Relaxed surfaces of AgCuZnSiS4 (I-4)

Miller indices refer to the conventional cell with roughly a = 5.5 Å, c = 10.2 Å. A slab's termination, or an adsorbate's site, needn't be the most stable one. Unless it was free, the lattice is the bulk crystal's, which may come from another functional.

A (101) slab (3 Ag, 3 Cu, 12 S, 3 Si and 3 Zn atoms), relaxed in r2SCAN with the first 8 atoms held:
24
Lattice="5.5347 0 0 -2.7673 5.7405 0 0 0 28.2158" pbc="T T F"
Ag 2.767 3.072 12.049
S 1.23 1.199 12.807
Cu 0 5.276 13.261
S -1.2 3.449 14.011
Si 0 1.738 14.474
S 4.304 0.042 14.91
Zn 2.767 3.942 15.686
S 1.2 2.263 16.167
S 0.91 3.739 7.751
Ag 2.719 5.208 7.896
Cu 2.472 2.571 8.9
S 1.642 0.467 9.162
Si 0.032 4.418 9.578
S -1.209 2.735 10.078
Zn 0.006 0.876 10.891
S 1.195 4.94 11.285
Ag 2.777 0.389 16.983
S -1.565 4.266 17.61
Cu 0.072 2.721 18.173
S 4.423 0.849 18.817
Si 2.806 4.818 19.37
S 1.468 3.248 19.888
Zn 2.463 1.199 19.958
S -1.451 5.278 20.937

A (110) slab (6 Ag, 6 Cu, 24 S, 6 Si and 6 Zn atoms), relaxed in r2SCAN:
48
Lattice="7.8272 0 0 0 10.059 0 0 0 26.1408" pbc="T T F"
S 0.103 4.032 7.208
S 3.906 9.047 7.165
Cu 2.676 7.517 7.969
Zn 1.264 2.49 8.117
S 6.3 6.536 8.906
S 5.485 1.39 8.998
Si 3.944 9.966 9.01
Si 7.789 5.085 9.054
S 1.856 6.116 9.328
Ag 7.497 0.104 9.44
S 2.068 0.997 9.436
Ag 4.284 5.371 9.503
S 7.763 3.735 10.767
S 4.019 8.77 10.83
Cu 5.875 7.375 11.007
Zn 5.816 2.403 11.069
Cu 1.872 2.537 11.167
Zn 2.046 7.559 11.155
S 3.858 3.696 11.332
S 7.818 8.654 11.413
S 1.708 1.224 13.048
Ag 0.023 4.945 13.039
S 5.631 6.244 13.041
S 6.11 1.215 13.1
Si 3.914 4.963 13.061
S 2.206 6.253 13.093
Si -0.001 9.993 13.08
Ag 3.891 9.975 13.102
S 3.923 3.625 14.728
S 0.056 8.726 14.809
Zn 1.868 2.53 14.986
Cu 2.041 7.566 14.974
Cu 5.866 2.345 15.134
Zn 5.924 7.433 15.072
S 7.722 3.741 15.311
S 3.978 8.764 15.373
Ag 7.457 0.342 16.638
Ag 4.244 5.133 16.701
S 1.846 6.027 16.705
S 2.058 1.086 16.813
Si 3.951 0.055 17.087
Si 7.797 4.936 17.131
S 6.256 6.419 17.143
S 5.441 1.507 17.235
Zn 2.65 7.519 18.023
Cu 1.237 2.487 18.172
S 3.81 9.061 18.933
S 0.008 4.018 18.976

A (101) slab (6 Ag, 6 Cu, 24 S, 6 Si and 6 Zn atoms), relaxed in r2SCAN with the first 18 atoms held:
48
Lattice="6.3728 0 0 -1.5659 9.9712 0 0 0 28.9473" pbc="T T F"
Ag 3.969 1.159 12.049
Ag 0 6.144 12.049
S 2.949 3.357 12.807
S -1.02 8.342 12.807
Cu 0.783 2.695 13.261
Cu 3.186 7.68 13.261
S -0.341 4.569 14.011
S 2.062 9.554 14.011
Si 3.969 4.231 14.474
Si 0 9.216 14.474
S 0.572 1.09 14.91
S 2.976 6.076 14.91
Zn 4.752 0.781 15.686
Zn 0.783 5.767 15.686
S 3.921 2.922 16.167
S -0.049 7.908 16.167
Ag 1.566 2.317 16.898
Ag 3.969 7.303 16.898
Ag 5.823 0.255 7.945
S 5.243 2.515 7.864
S 1.5 7.055 7.936
Cu 3.411 1.758 8.99
S 1.973 3.502 9.042
Cu -0.371 6.596 9.002
S 4.476 8.256 9.204
Si -0.035 3.08 9.587
Si 2.34 7.933 9.569
S 1.405 9.849 10.087
S 5.306 4.87 10.187
Zn 3.052 4.617 10.726
Zn -0.798 9.605 10.775
S -0.042 1.754 11.319
S 2.354 6.741 11.383
S 0.467 4.484 17.633
S 3.001 9.549 17.747
Cu 4.707 3.767 18.149
Cu 0.858 8.785 18.091
S 3.499 5.657 18.816
S 1.297 0.696 18.865
Si 5.581 0.532 19.373
Si 1.435 5.259 19.352
S 0.406 7.132 19.734
Zn 2.44 2.345 19.933
S 4.716 2.365 19.98
Zn 4.5 7.286 19.958
Ag 1.867 8.536 20.904
S 1.405 4.024 21.017
S 4.115 9.212 21.128

A (112) slab (4 Ag, 4 Cu, 16 S, 4 Si and 4 Zn atoms), relaxed in r2SCAN with the first 12 atoms held:
32
Lattice="6.3728 0 0 0 7.8272 0 0 0 26.6062" pbc="T T F"
Ag 1.566 0 11.089
Cu 4.752 1.957 11.089
Si 1.566 3.914 11.089
Zn 4.752 5.87 11.089
S 1.517 3.935 13.229
S 4.542 1.718 13.377
S 4.515 6.109 13.411
S 1.225 7.806 13.605
Si 5.535 0 14.178
Zn 2.349 1.957 14.178
Ag 5.535 3.914 14.178
Cu 2.349 5.87 14.178
S 2.973 6.231 7.104
S 6.004 0.004 7.205
S 3.034 1.765 7.205
Si 4.006 0.015 7.984
Ag 3.482 4.051 8.005
Zn 1.06 1.42 8.239
Cu 1.054 6.44 8.259
S 3.964 0.023 10.151
S 0.514 2.209 10.324
S 0.546 5.612 10.265
S 3.628 3.887 10.542
S 5.478 0.005 16.331
S 2.169 5.611 16.434
S 2.148 2.194 16.474
Cu 6.327 2.074 16.672
S 5.094 3.874 16.795
Zn 6.327 5.723 16.762
Ag 3.015 7.815 17.012
Si 3.005 3.911 17.56
S 2.724 3.924 19.498

A (211) slab (5 Ag, 5 Cu, 20 S, 5 Si and 5 Zn atoms), relaxed in r2SCAN with the first 14 atoms held:
40
Lattice="6.3728 0 0 -0.8375 10.0586 0 0 0 26.0195" pbc="T T F"
S 4.963 2.914 10.897
Si 5.535 8.536 11.406
S 3.473 9.072 11.609
Cu 4.752 4.929 12.007
S 2.586 5.542 12.525
Ag 3.969 1.323 12.608
S 1.614 2.188 12.997
Zn 2.349 7.775 13.209
S 0.156 8.605 13.301
Si 1.566 4.168 13.81
S 5.877 4.704 14.013
Cu 0.783 0.561 14.41
S 4.989 1.174 14.928
Ag 5.535 7.013 15.011
S 4.783 4.323 7.603
S 3.73 1.027 8.032
S 2.812 7.607 8.027
Cu 0.415 3.961 8.232
Ag 4.711 9.37 8.414
Zn 4.397 6.279 8.77
Si 3.962 2.838 8.96
S 2.021 3.615 9.565
Cu 2.28 9.253 9.565
Ag 1.752 6.246 9.841
S 0.141 9.881 10.048
S 5.716 6.53 10.665
Zn 0.754 2.072 10.787
S 3.163 7.909 15.401
Zn 4.776 3.359 15.592
S 2.589 4.222 15.711
Si 3.173 9.876 16.285
S 1.928 0.398 16.467
Cu 2.767 6.163 16.933
Ag 1.145 2.705 17.075
S 0.325 6.765 17.383
Zn -0.361 8.937 17.39
S 5.344 3.526 17.886
Si 5.045 5.587 18.001
S 4.118 9.861 18.139
S 3.503 6.318 19.054
